Relaxed structures from a DFT study of SiHI2 adsorbed on Si-terminated NbSi2(10-12) precovered with 6.5 Br per nm²

They can include metastable forms and reference structures, such as a clean host or a free molecule. Learned potentials proposed many of the starting structures, and made any amorphous part.

A slab (Br10Nb27Si60), relaxed in rev-vdW-DF2 with the first 45 atoms held:
97
Lattice="14.3393 0 0 -4.658 10.7008 0 0 0 25" pbc="T T F"
Si 10.837 1.617 6
Si 6.56 2.243 6.037
Si -0.275 5.184 6
Si 9.787 5.81 6.037
Si 2.952 8.751 6
Si -1.325 9.377 6.037
Si 13.782 0.504 6.487
Si 2.67 4.071 6.487
Si 5.897 7.638 6.487
Nb 8.364 0.541 6.881
Si 4.105 1.081 6.863
Nb 11.592 4.108 6.881
Si 7.332 4.648 6.863
Nb 0.479 7.674 6.881
Si 10.559 8.215 6.863
Nb 0.284 2.986 7.313
Nb 3.511 6.553 7.313
Nb 6.738 10.12 7.313
Nb 1.702 0.082 7.744
Nb 4.929 3.648 7.744
Nb 8.156 7.215 7.744
Si 9.119 3.031 7.763
Si -1.993 6.598 7.763
Si 1.234 10.165 7.763
Si 12.238 1.901 8.138
Si 1.126 5.468 8.138
Si 4.353 9.035 8.138
Si 6.803 2.023 8.588
Si 2.526 2.649 8.626
Si 10.03 5.59 8.588
Si 5.753 6.216 8.626
Si -1.082 9.157 8.588
Si 8.981 9.783 8.626
Si 9.748 0.911 9.076
Si -1.364 4.478 9.076
Si 1.863 8.045 9.076
Nb 4.331 0.947 9.47
Si 0.071 1.487 9.451
Nb 7.558 4.514 9.47
Si 3.298 5.054 9.451
Nb 10.785 8.081 9.47
Si 6.525 8.621 9.451
Nb 10.589 3.393 9.901
Nb -0.523 6.96 9.901
Nb 2.704 10.526 9.901
Nb 12.008 0.492 10.271
Si 5.077 3.422 10.326
Nb 0.898 4.079 10.341
Si 8.323 7.003 10.324
Nb 4.13 7.629 10.29
Si -2.802 10.583 10.35
Si 8.208 2.3 10.705
Si 11.389 5.874 10.686
Si 0.337 9.411 10.72
Si 1.757 6.683 11.118
Si 4.959 10.202 11.137
Si 12.847 3.07 11.2
Si 5.96 5.985 11.205
Si 9.17 9.567 11.24
Si 2.672 2.42 11.268
Si 8.934 4.894 11.743
Si 5.739 1.316 11.753
Si -2.142 8.454 11.774
Nb 0.237 1.38 12.035
Nb 3.568 4.994 11.963
Si -0.821 5.41 12.012
Nb 6.736 8.522 11.986
Si 2.606 8.99 12.106
Si 10.428 1.832 12.158
Nb 3.39 0.184 12.441
Nb 6.571 3.785 12.424
Nb 9.803 7.36 12.435
Nb 8.007 0.787 12.841
Nb 11.163 4.382 12.824
Si 12.208 0.201 12.869
Si 4.448 7.517 12.88
Nb 0.17 7.861 12.87
Si 1.267 4.905 12.974
Si 4.231 2.77 13.098
Si 7.431 6.342 13.129
Si -3.641 9.914 13.143
Si 8.85 3.116 13.499
Si -2.225 6.657 13.511
Si 1.056 10.191 13.49
Si 5.25 9.91 13.75
Si 12.481 2.376 13.827
Si 2.41 6.819 13.944
Br 0.677 2.97 14.36
Br 6.41 5.146 14.903
Br 9.772 8.666 14.937
Br 3.57 1.446 14.966
Br 9.897 4.194 15.301
Br -0.996 7.451 15.345
Br 6.923 0.296 15.351
Br 5.594 9.225 15.914
Br 12.347 1.623 16.014
Br 2.743 6.322 16.139

A slab (Br10Nb27Si60), relaxed in rev-vdW-DF2 with the first 45 atoms held:
97
Lattice="14.3393 0 0 -4.658 10.7008 0 0 0 25" pbc="T T F"
Si 10.837 1.617 6
Si 6.56 2.243 6.037
Si -0.275 5.184 6
Si 9.787 5.81 6.037
Si 2.952 8.751 6
Si -1.325 9.377 6.037
Si 13.782 0.504 6.487
Si 2.67 4.071 6.487
Si 5.897 7.638 6.487
Nb 8.364 0.541 6.881
Si 4.105 1.081 6.863
Nb 11.592 4.108 6.881
Si 7.332 4.648 6.863
Nb 0.479 7.674 6.881
Si 10.559 8.215 6.863
Nb 0.284 2.986 7.313
Nb 3.511 6.553 7.313
Nb 6.738 10.12 7.313
Nb 1.702 0.082 7.744
Nb 4.929 3.648 7.744
Nb 8.156 7.215 7.744
Si 9.119 3.031 7.763
Si -1.993 6.598 7.763
Si 1.234 10.165 7.763
Si 12.238 1.901 8.138
Si 1.126 5.468 8.138
Si 4.353 9.035 8.138
Si 6.803 2.023 8.588
Si 2.526 2.649 8.626
Si 10.03 5.59 8.588
Si 5.753 6.216 8.626
Si -1.082 9.157 8.588
Si 8.981 9.783 8.626
Si 9.748 0.911 9.076
Si -1.364 4.478 9.076
Si 1.863 8.045 9.076
Nb 4.331 0.947 9.47
Si 0.071 1.487 9.451
Nb 7.558 4.514 9.47
Si 3.298 5.054 9.451
Nb 10.785 8.081 9.47
Si 6.525 8.621 9.451
Nb 10.589 3.393 9.901
Nb -0.523 6.96 9.901
Nb 2.704 10.526 9.901
Nb 12.011 0.508 10.288
Si 5.103 3.421 10.322
Nb 0.897 4.071 10.292
Si 8.329 7.012 10.318
Nb 4.128 7.643 10.288
Si -2.776 10.577 10.328
Si 8.23 2.277 10.698
Si 11.458 5.855 10.718
Si 0.349 9.447 10.701
Si 1.731 6.64 11.139
Si 4.958 10.217 11.144
Si 12.832 3.079 11.165
Si 5.911 5.987 11.249
Si 9.158 9.571 11.247
Si 2.702 2.413 11.253
Si 8.993 4.933 11.713
Si -2.137 8.479 11.717
Si 5.748 1.304 11.788
Nb 0.291 1.398 11.986
Nb 3.508 4.962 12.001
Nb 6.74 8.531 11.992
Si 10.492 1.845 12.204
Si -0.633 5.42 12.207
Si 2.572 9.005 12.195
Nb 3.407 0.204 12.435
Nb 6.637 3.784 12.377
Nb 9.83 7.378 12.413
Nb 0.129 7.983 12.806
Si 12.272 0.297 12.909
Nb 8.036 0.863 12.854
Si 1.162 3.893 12.907
Si 4.357 7.445 12.898
Nb 11.236 4.424 12.964
Si 4.27 2.783 13.103
Si 7.482 6.339 13.087
Si -3.638 9.922 13.125
Si 8.984 3.155 13.533
Si -2.177 6.761 13.479
Si -1.152 2.757 13.73
Si 2.05 6.411 13.727
Si 5.149 9.78 13.717
Si 1.165 10.222 13.733
Br 3.442 1.537 14.91
Br 6.763 5.058 14.911
Br 9.765 8.68 14.909
Br -1.056 7.626 15.305
Br 8.496 1.878 15.458
Br 10.935 4.647 15.568
Br -0.658 2.187 15.886
Br 2.429 5.881 15.918
Br 5.618 9.311 15.902
Br 1.477 9.996 16

A slab (Br10Nb27Si60), relaxed in rev-vdW-DF2 with the first 45 atoms held:
97
Lattice="14.3393 0 0 -4.658 10.7008 0 0 0 25" pbc="T T F"
Si 10.837 1.617 6
Si 6.56 2.243 6.037
Si -0.275 5.184 6
Si 9.787 5.81 6.037
Si 2.952 8.751 6
Si -1.325 9.377 6.037
Si 13.782 0.504 6.487
Si 2.67 4.071 6.487
Si 5.897 7.638 6.487
Nb 8.364 0.541 6.881
Si 4.105 1.081 6.863
Nb 11.592 4.108 6.881
Si 7.332 4.648 6.863
Nb 0.479 7.674 6.881
Si 10.559 8.215 6.863
Nb 0.284 2.986 7.313
Nb 3.511 6.553 7.313
Nb 6.738 10.12 7.313
Nb 1.702 0.082 7.744
Nb 4.929 3.648 7.744
Nb 8.156 7.215 7.744
Si 9.119 3.031 7.763
Si -1.993 6.598 7.763
Si 1.234 10.165 7.763
Si 12.238 1.901 8.138
Si 1.126 5.468 8.138
Si 4.353 9.035 8.138
Si 6.803 2.023 8.588
Si 2.526 2.649 8.626
Si 10.03 5.59 8.588
Si 5.753 6.216 8.626
Si -1.082 9.157 8.588
Si 8.981 9.783 8.626
Si 9.748 0.911 9.076
Si -1.364 4.478 9.076
Si 1.863 8.045 9.076
Nb 4.331 0.947 9.47
Si 0.071 1.487 9.451
Nb 7.558 4.514 9.47
Si 3.298 5.054 9.451
Nb 10.785 8.081 9.47
Si 6.525 8.621 9.451
Nb 10.589 3.393 9.901
Nb -0.523 6.96 9.901
Nb 2.704 10.526 9.901
Nb 12.002 0.489 10.26
Si 5.079 3.433 10.331
Si 8.326 6.998 10.329
Nb 4.132 7.643 10.273
Si -2.789 10.565 10.335
Nb 0.896 4.08 10.356
Si 8.217 2.3 10.705
Si 11.459 5.866 10.715
Si 0.336 9.433 10.697
Si 4.953 10.203 11.135
Si 2.707 2.395 11.207
Si 12.837 3.08 11.154
Si 5.916 5.972 11.224
Si 1.726 6.635 11.155
Si 9.157 9.551 11.229
Si 5.726 1.329 11.758
Si 8.957 4.886 11.753
Si -2.163 8.458 11.764
Nb 0.256 1.403 11.993
Nb 3.5 4.966 12.007
Nb 6.729 8.522 11.987
Si -0.656 5.423 12.126
Si 10.486 1.841 12.185
Si 2.587 8.976 12.165
Nb 3.366 0.2 12.445
Nb 6.567 3.781 12.44
Nb 9.805 7.351 12.443
Nb 8.011 0.806 12.83
Nb 11.214 4.365 12.833
Nb 0.129 7.961 12.827
Si 12.241 0.234 12.852
Si 4.439 7.523 12.867
Si 4.164 2.775 13.133
Si 1.278 3.755 13.051
Si 7.435 6.332 13.112
Si -3.68 9.923 13.127
Si 8.897 3.113 13.5
Si -2.175 6.659 13.493
Si 1.048 10.256 13.502
Si 12.874 2.506 13.737
Si 5.289 9.975 13.742
Si 2.297 6.718 13.793
Br 6.47 5.134 14.911
Br 9.749 8.663 14.917
Br 3.356 1.471 14.958
Br 6.878 0.409 15.343
Br 10.007 4.074 15.326
Br 0.734 4.311 15.253
Br -1.028 7.586 15.316
Br 12.849 1.647 15.883
Br 5.724 9.457 15.922
Br 2.977 6.878 15.991

A slab (Br10Nb27Si60), relaxed in rev-vdW-DF2 with the first 45 atoms held:
97
Lattice="14.3393 0 0 -4.658 10.7008 0 0 0 25" pbc="T T F"
Si 10.837 1.617 6
Si 6.56 2.243 6.037
Si -0.275 5.184 6
Si 9.787 5.81 6.037
Si 2.952 8.751 6
Si -1.325 9.377 6.037
Si 13.782 0.504 6.487
Si 2.67 4.071 6.487
Si 5.897 7.638 6.487
Nb 8.364 0.541 6.881
Si 4.105 1.081 6.863
Nb 11.592 4.108 6.881
Si 7.332 4.648 6.863
Nb 0.479 7.674 6.881
Si 10.559 8.215 6.863
Nb 0.284 2.986 7.313
Nb 3.511 6.553 7.313
Nb 6.738 10.12 7.313
Nb 1.702 0.082 7.744
Nb 4.929 3.648 7.744
Nb 8.156 7.215 7.744
Si 9.119 3.031 7.763
Si -1.993 6.598 7.763
Si 1.234 10.165 7.763
Si 12.238 1.901 8.138
Si 1.126 5.468 8.138
Si 4.353 9.035 8.138
Si 6.803 2.023 8.588
Si 2.526 2.649 8.626
Si 10.03 5.59 8.588
Si 5.753 6.216 8.626
Si -1.082 9.157 8.588
Si 8.981 9.783 8.626
Si 9.748 0.911 9.076
Si -1.364 4.478 9.076
Si 1.863 8.045 9.076
Nb 4.331 0.947 9.47
Si 0.071 1.487 9.451
Nb 7.558 4.514 9.47
Si 3.298 5.054 9.451
Nb 10.785 8.081 9.47
Si 6.525 8.621 9.451
Nb 10.589 3.393 9.901
Nb -0.523 6.96 9.901
Nb 2.704 10.526 9.901
Nb 12.009 0.5 10.279
Si 5.087 3.447 10.316
Nb 0.901 4.087 10.332
Si 8.327 6.996 10.334
Nb 4.121 7.627 10.281
Si -2.777 10.563 10.324
Si 8.224 2.3 10.686
Si 11.443 5.875 10.715
Si 0.336 9.398 10.723
Si 12.848 3.072 11.14
Si 4.955 10.189 11.131
Si 5.931 5.989 11.23
Si 1.742 6.689 11.152
Si 9.135 9.52 11.221
Si 2.707 2.434 11.28
Si 5.753 1.366 11.688
Si 8.949 4.888 11.743
Si -2.178 8.415 11.733
Nb 0.268 1.367 12.003
Nb 3.529 4.968 11.99
Nb 6.734 8.521 11.988
Si 10.466 1.844 12.158
Si -0.693 5.438 12.207
Si 2.643 8.964 12.178
Nb 3.353 0.179 12.425
Nb 6.565 3.783 12.416
Nb 9.823 7.322 12.452
Nb 8.025 0.826 12.802
Nb 11.21 4.369 12.802
Si 12.242 0.295 12.887
Si 4.442 7.397 12.903
Si 1.061 3.697 12.962
Nb 0.048 8.058 12.962
Si 7.436 6.327 13.124
Si -3.71 9.877 13.1
Si 4.192 2.741 13.236
Si 1.615 5.932 13.44
Si 1.098 10.361 13.393
Si 8.905 3.115 13.482
Si 12.937 2.618 13.728
Si -2.177 6.616 13.738
Si 5.317 9.991 13.721
Br 6.517 5.077 14.913
Br 9.591 8.685 14.885
Br -1.328 9.626 14.883
Br 6.791 0.521 15.291
Br 10.014 3.985 15.313
Br 1.458 7.256 15.339
Br 3.585 2.736 15.46
Br 13.374 2.151 15.926
Br 5.638 9.45 15.926
Br -1.956 6.385 16.02

A slab (Br10HI2Nb27Si61), relaxed in rev-vdW-DF2 with the first 45 atoms held:
101
Lattice="14.3393 0 0 -4.658 10.7008 0 0 0 25" pbc="T T F"
Si 10.837 1.617 6
Si 6.56 2.243 6.037
Si -0.275 5.184 6
Si 9.787 5.81 6.037
Si 2.952 8.751 6
Si -1.325 9.377 6.037
Si 13.782 0.504 6.487
Si 2.67 4.071 6.487
Si 5.897 7.638 6.487
Nb 8.364 0.541 6.881
Si 4.105 1.081 6.863
Nb 11.592 4.108 6.881
Si 7.332 4.648 6.863
Nb 0.479 7.674 6.881
Si 10.559 8.215 6.863
Nb 0.284 2.986 7.313
Nb 3.511 6.553 7.313
Nb 6.738 10.12 7.313
Nb 1.702 0.082 7.744
Nb 4.929 3.648 7.744
Nb 8.156 7.215 7.744
Si 9.119 3.031 7.763
Si -1.993 6.598 7.763
Si 1.234 10.165 7.763
Si 12.238 1.901 8.138
Si 1.126 5.468 8.138
Si 4.353 9.035 8.138
Si 6.803 2.023 8.588
Si 2.526 2.649 8.626
Si 10.03 5.59 8.588
Si 5.753 6.216 8.626
Si -1.082 9.157 8.588
Si 8.981 9.783 8.626
Si 9.748 0.911 9.076
Si -1.364 4.478 9.076
Si 1.863 8.045 9.076
Nb 4.331 0.947 9.47
Si 0.071 1.487 9.451
Nb 7.558 4.514 9.47
Si 3.298 5.054 9.451
Nb 10.785 8.081 9.47
Si 6.525 8.621 9.451
Nb 10.589 3.393 9.901
Nb -0.523 6.96 9.901
Nb 2.704 10.526 9.901
Nb 12.019 0.506 10.339
Si 5.101 3.455 10.314
Nb 0.897 4.075 10.292
Si 8.311 7.021 10.344
Nb 4.11 7.623 10.267
Si -2.807 10.553 10.319
Si 8.184 2.307 10.669
Si 11.457 5.841 10.713
Si 0.315 9.409 10.72
Si 12.869 3.115 11.125
Si 2.72 2.432 11.185
Si 5.937 5.99 11.216
Si 1.708 6.649 11.165
Si 4.975 10.201 11.188
Si 9.129 9.557 11.322
Si 5.731 1.365 11.694
Si 8.95 4.9 11.778
Si -2.148 8.449 11.843
Nb 0.359 1.422 11.95
Si 10.314 1.839 12.019
Nb 3.501 4.966 11.973
Nb 6.688 8.48 12.036
Si -0.683 5.472 12.175
Si 2.567 8.969 12.178
Nb 3.348 0.248 12.38
Nb 6.573 3.787 12.438
Nb 9.836 7.29 12.432
Nb 7.958 0.827 12.795
Nb 11.275 4.3 12.841
Si 1.186 3.96 12.874
Si 4.324 7.326 12.866
Nb 0.148 7.978 12.937
Si 12.394 1.221 12.963
Si 4.194 2.773 13.083
Si 7.417 6.342 13.228
Si -3.631 9.901 13.234
Si 1 10.34 13.42
Si 8.9 3.095 13.498
Si -2.244 6.666 13.648
Si 2.01 6.287 13.76
Si 4.619 9.524 13.799
Si -0.853 3.165 13.906
Br 7.238 9.995 14.36
Br 3.227 1.629 14.87
Br 6.235 4.938 14.903
Br 8.987 7.026 15.018
Br 6.684 0.736 15.25
Br 10.151 3.749 15.345
Br -3.635 9.836 15.535
H -0.547 5.425 15.945
Br 2.481 5.537 15.89
Si -1.529 6.543 15.866
I 0.038 8.511 15.94
Br 4.425 8.77 15.982
Br -0.535 2.594 16.092
I 11.489 6.426 17.95

A slab (Br10HI2Nb27Si61), relaxed in rev-vdW-DF2 with the first 45 atoms held:
101
Lattice="14.3393 0 0 -4.658 10.7008 0 0 0 25" pbc="T T F"
Si 10.837 1.617 6
Si 6.56 2.243 6.037
Si -0.275 5.184 6
Si 9.787 5.81 6.037
Si 2.952 8.751 6
Si -1.325 9.377 6.037
Si 13.782 0.504 6.487
Si 2.67 4.071 6.487
Si 5.897 7.638 6.487
Nb 8.364 0.541 6.881
Si 4.105 1.081 6.863
Nb 11.592 4.108 6.881
Si 7.332 4.648 6.863
Nb 0.479 7.674 6.881
Si 10.559 8.215 6.863
Nb 0.284 2.986 7.313
Nb 3.511 6.553 7.313
Nb 6.738 10.12 7.313
Nb 1.702 0.082 7.744
Nb 4.929 3.648 7.744
Nb 8.156 7.215 7.744
Si 9.119 3.031 7.763
Si -1.993 6.598 7.763
Si 1.234 10.165 7.763
Si 12.238 1.901 8.138
Si 1.126 5.468 8.138
Si 4.353 9.035 8.138
Si 6.803 2.023 8.588
Si 2.526 2.649 8.626
Si 10.03 5.59 8.588
Si 5.753 6.216 8.626
Si -1.082 9.157 8.588
Si 8.981 9.783 8.626
Si 9.748 0.911 9.076
Si -1.364 4.478 9.076
Si 1.863 8.045 9.076
Nb 4.331 0.947 9.47
Si 0.071 1.487 9.451
Nb 7.558 4.514 9.47
Si 3.298 5.054 9.451
Nb 10.785 8.081 9.47
Si 6.525 8.621 9.451
Nb 10.589 3.393 9.901
Nb -0.523 6.96 9.901
Nb 2.704 10.526 9.901
Nb 12.018 0.493 10.292
Si 5.094 3.458 10.346
Nb 0.89 4.067 10.271
Si 8.315 7.005 10.304
Nb 4.113 7.654 10.343
Si -2.79 10.553 10.323
Si 8.228 2.278 10.712
Si 11.442 5.863 10.693
Si 0.273 9.412 10.709
Si 12.85 3.066 11.127
Si 4.982 10.25 11.12
Si 2.692 2.43 11.214
Si 5.855 5.966 11.207
Si 1.714 6.651 11.226
Si 9.189 9.557 11.248
Si 8.96 4.858 11.733
Si 5.747 1.35 11.753
Si -2.166 8.449 11.825
Nb 6.814 8.563 11.937
Nb 0.291 1.378 11.983
Nb 3.458 4.951 12.03
Si 2.428 8.972 12.046
Si 10.492 1.853 12.12
Si -0.728 5.423 12.232
Nb 3.354 0.238 12.392
Nb 9.793 7.305 12.394
Nb 6.589 3.757 12.511
Nb 8.062 0.742 12.843
Nb 11.216 4.357 12.793
Si 12.346 0.358 12.888
Si 1.078 3.745 12.856
Nb 0.08 7.966 12.95
Si 7.443 6.297 13.037
Si 4.529 8.439 12.984
Si 4.186 2.775 13.118
Si -3.661 9.866 13.24
Si 8.926 3.071 13.494
Si 1.027 10.293 13.46
Si 13.098 2.775 13.722
Si -2.326 6.696 13.659
Si 1.443 5.896 13.814
Si 5.627 10.382 13.935
Br 4.077 6.482 14.338
Br 3.319 1.537 14.9
Br 8.55 7.058 14.96
Br 6.274 3.957 15.157
Br 6.913 0.381 15.304
Br 10.095 3.881 15.333
Br -3.802 9.809 15.521
Br -0.978 2.284 15.937
I -0.086 8.392 15.949
Br 1.553 4.993 15.965
Si -1.908 6.615 15.97
Br 5.969 9.963 16.14
H -1.171 5.354 16.263
I 10.985 6.902 17.952

A slab (Br10HI2Nb27Si61), relaxed in rev-vdW-DF2 with the first 45 atoms held:
101
Lattice="14.3393 0 0 -4.658 10.7008 0 0 0 25" pbc="T T F"
Si 10.837 1.617 6
Si 6.56 2.243 6.037
Si -0.275 5.184 6
Si 9.787 5.81 6.037
Si 2.952 8.751 6
Si -1.325 9.377 6.037
Si 13.782 0.504 6.487
Si 2.67 4.071 6.487
Si 5.897 7.638 6.487
Nb 8.364 0.541 6.881
Si 4.105 1.081 6.863
Nb 11.592 4.108 6.881
Si 7.332 4.648 6.863
Nb 0.479 7.674 6.881
Si 10.559 8.215 6.863
Nb 0.284 2.986 7.313
Nb 3.511 6.553 7.313
Nb 6.738 10.12 7.313
Nb 1.702 0.082 7.744
Nb 4.929 3.648 7.744
Nb 8.156 7.215 7.744
Si 9.119 3.031 7.763
Si -1.993 6.598 7.763
Si 1.234 10.165 7.763
Si 12.238 1.901 8.138
Si 1.126 5.468 8.138
Si 4.353 9.035 8.138
Si 6.803 2.023 8.588
Si 2.526 2.649 8.626
Si 10.03 5.59 8.588
Si 5.753 6.216 8.626
Si -1.082 9.157 8.588
Si 8.981 9.783 8.626
Si 9.748 0.911 9.076
Si -1.364 4.478 9.076
Si 1.863 8.045 9.076
Nb 4.331 0.947 9.47
Si 0.071 1.487 9.451
Nb 7.558 4.514 9.47
Si 3.298 5.054 9.451
Nb 10.785 8.081 9.47
Si 6.525 8.621 9.451
Nb 10.589 3.393 9.901
Nb -0.523 6.96 9.901
Nb 2.704 10.526 9.901
Nb 12.017 0.506 10.348
Si 5.119 3.434 10.328
Nb 0.891 4.064 10.289
Si 8.303 7.028 10.34
Nb 4.118 7.629 10.268
Si -2.805 10.573 10.323
Si 8.182 2.28 10.68
Si 11.453 5.837 10.733
Si 0.331 9.444 10.693
Si 1.731 6.646 11.13
Si 2.722 2.407 11.183
Si 12.842 3.125 11.169
Si 5.923 5.979 11.217
Si 4.985 10.195 11.196
Si 9.133 9.575 11.323
Si 8.974 4.944 11.686
Si -2.14 8.488 11.712
Si 5.724 1.311 11.825
Nb 0.35 1.434 11.956
Nb 3.492 4.956 11.976
Si 10.327 1.856 12.053
Nb 6.713 8.467 12.061
Si -0.61 5.445 12.156
Si 2.517 8.984 12.179
Nb 3.371 0.213 12.393
Nb 9.846 7.323 12.432
Nb 6.593 3.775 12.456
Nb 7.999 0.845 12.835
Nb 0.116 7.968 12.796
Si 1.212 3.938 12.874
Nb 11.263 4.367 12.943
Si 4.309 7.279 12.866
Si 12.401 1.192 13.002
Si 4.186 2.786 13.093
Si 7.479 6.217 13.185
Si -3.637 9.91 13.233
Si -2.179 6.734 13.449
Si 8.937 3.164 13.527
Si 1.96 6.337 13.732
Si 1.045 10.249 13.706
Si 4.559 9.427 13.77
Si -0.856 3.187 13.898
H 9.833 7.545 14.431
Br 7.211 9.97 14.369
Br 3.176 1.637 14.825
Br 5.97 4.174 15.04
Si 8.884 6.391 15.014
Br -1.056 7.6 15.281
Br 8.674 1.725 15.409
Br -3.831 9.991 15.528
I 10.752 4.806 15.863
Br 2.24 5.728 15.914
Br 4.416 8.805 15.97
Br 1.118 10.362 15.991
Br -0.48 2.838 16.124
I 8.051 7.411 17.098

A slab (Br10Nb27Si60), relaxed in rev-vdW-DF2 with the first 45 atoms held:
97
Lattice="14.3393 0 0 -4.658 10.7008 0 0 0 25" pbc="T T F"
Si 10.837 1.617 6
Si 6.56 2.243 6.037
Si -0.275 5.184 6
Si 9.787 5.81 6.037
Si 2.952 8.751 6
Si -1.325 9.377 6.037
Si 13.782 0.504 6.487
Si 2.67 4.071 6.487
Si 5.897 7.638 6.487
Nb 8.364 0.541 6.881
Si 4.105 1.081 6.863
Nb 11.592 4.108 6.881
Si 7.332 4.648 6.863
Nb 0.479 7.674 6.881
Si 10.559 8.215 6.863
Nb 0.284 2.986 7.313
Nb 3.511 6.553 7.313
Nb 6.738 10.12 7.313
Nb 1.702 0.082 7.744
Nb 4.929 3.648 7.744
Nb 8.156 7.215 7.744
Si 9.119 3.031 7.763
Si -1.993 6.598 7.763
Si 1.234 10.165 7.763
Si 12.238 1.901 8.138
Si 1.126 5.468 8.138
Si 4.353 9.035 8.138
Si 6.803 2.023 8.588
Si 2.526 2.649 8.626
Si 10.03 5.59 8.588
Si 5.753 6.216 8.626
Si -1.082 9.157 8.588
Si 8.981 9.783 8.626
Si 9.748 0.911 9.076
Si -1.364 4.478 9.076
Si 1.863 8.045 9.076
Nb 4.331 0.947 9.47
Si 0.071 1.487 9.451
Nb 7.558 4.514 9.47
Si 3.298 5.054 9.451
Nb 10.785 8.081 9.47
Si 6.525 8.621 9.451
Nb 10.589 3.393 9.901
Nb -0.523 6.96 9.901
Nb 2.704 10.526 9.901
Nb 12.018 0.507 10.346
Si 5.098 3.441 10.325
Nb 0.895 4.065 10.289
Nb 4.116 7.621 10.262
Si -2.809 10.554 10.329
Si 8.315 7.027 10.352
Si 8.174 2.304 10.685
Si 11.446 5.856 10.719
Si 0.314 9.427 10.702
Si 12.86 3.118 11.131
Si 1.72 6.636 11.149
Si 2.725 2.418 11.19
Si 5.934 5.991 11.233
Si 4.971 10.203 11.199
Si 9.126 9.562 11.357
Si 5.712 1.319 11.747
Si 8.948 4.903 11.799
Si -2.195 8.439 11.791
Nb 0.356 1.423 11.959
Si 10.311 1.848 12.029
Nb 3.498 4.965 11.984
Nb 6.682 8.482 12.039
Si -0.68 5.44 12.12
Si 2.535 8.978 12.161
Nb 3.346 0.22 12.41
Nb 6.57 3.78 12.445
Nb 9.843 7.288 12.451
Nb 7.948 0.812 12.82
Nb 0.088 7.934 12.806
Si 1.198 3.978 12.872
Nb 11.291 4.327 12.869
Si 4.278 7.333 12.866
Si 12.401 1.303 12.995
Si 4.196 2.772 13.089
Si 7.417 6.349 13.246
Si -3.622 9.894 13.263
Si 8.886 3.096 13.513
Si 0.96 10.244 13.52
Si -2.112 6.74 13.636
Si 1.915 6.33 13.792
Si 4.629 9.51 13.821
Si -0.837 3.265 13.94
Br 7.217 10.009 14.348
Br 3.224 1.645 14.876
Br 6.227 4.968 14.9
Br 9.017 7.036 15.046
Br 6.696 0.65 15.297
Br 10.165 3.749 15.345
Br -3.687 9.914 15.559
Br 2.332 5.663 15.944
Br 4.474 8.738 15.994
Br -0.502 2.885 16.147
